Relaxed structures: InAs/In0.8125Al0.1875As0.9375P0.0625 on InP(001)

Each layer is strained to the substrate's lattice, and an alloy is one quasirandom cell.

A superlattice of the two layers (Al4As47In44P), relaxed in r2SCAN:
96
Lattice="8.3226 0 0 0 8.3226 0 0 0 37.2392" pbc="T T T"
In 0.001 0 0.804
In 4.159 0 0.844
In 0 4.161 0.846
In 4.16 4.161 0.86
As 2.069 0 2.402
As 6.253 0 2.4
As 2.076 4.161 2.423
As 6.245 4.161 2.421
In 2.077 2.076 3.985
In 6.246 2.076 3.983
In 2.077 6.246 3.985
In 6.246 6.247 3.983
As 0 2.079 5.561
As 4.162 2.078 5.553
As 0 6.243 5.561
As 4.162 6.244 5.553
In 0 0 7.133
In 4.161 0 7.129
In 0 4.161 7.133
In 4.162 4.161 7.127
As 2.082 0 8.702
As 6.241 0 8.702
As 2.082 4.161 8.705
As 6.242 4.161 8.705
In 2.08 2.078 10.277
In 6.244 2.078 10.277
In 2.08 6.245 10.277
In 6.244 6.245 10.277
As 4.162 2.076 11.847
As 4.162 6.247 11.847
As 0 2.07 11.855
As 0 6.253 11.855
In 4.163 0 13.427
In 0 4.161 13.411
In 4.162 4.161 13.41
In 0 0 13.452
As 2.096 0 15.02
As 6.228 0 15.023
As 2.081 4.161 14.977
As 6.243 4.161 14.979
In 2.101 2.1 16.572
In 6.223 2.101 16.576
In 2.101 6.222 16.572
In 6.223 6.221 16.576
As 0.003 2.083 18.118
As 0.003 6.24 18.118
As 4.16 2.19 18.184
As 4.16 6.132 18.184
In 4.162 0 19.628
In 0.002 0 19.681
In 0.006 4.161 19.692
Al 4.157 4.161 19.65
As 2.206 4.161 21.143
As 6.119 4.161 21.122
As 2.108 0 21.216
As 6.218 0 21.213
In 6.175 2.103 22.742
In 6.175 6.219 22.742
In 2.154 2.092 22.759
In 2.154 6.23 22.759
As 8.318 2.081 24.217
As 8.318 6.242 24.217
As 4.174 2.073 24.44
As 4.174 6.25 24.44
Al 4.208 0 25.811
In 8.279 0 25.796
In 0.002 4.161 25.762
Al 4.166 4.161 25.765
As 2.19 0 27.214
P 6.127 0 27.216
As 2.186 4.161 27.196
As 6.141 4.161 27.198
In 6.179 2.053 28.74
In 6.179 6.27 28.74
In 2.137 2.092 28.782
In 2.137 6.231 28.782
As 8.308 2.07 30.247
As 8.308 6.252 30.247
As 4.172 2.173 30.419
As 4.172 6.15 30.419
In 8.321 0 31.831
In 8.309 4.161 31.811
In 4.16 0 31.875
Al 4.169 4.161 31.857
As 2.168 4.161 33.288
As 6.149 4.161 33.309
As 2.066 0 33.412
As 6.254 0 33.415
In 2.094 2.114 34.928
In 6.229 2.109 34.935
In 2.094 6.208 34.928
In 6.229 6.213 34.935
As 0.002 2.105 36.488
As 4.159 2.088 36.519
As 0.002 6.218 36.488
As 4.159 6.234 36.519
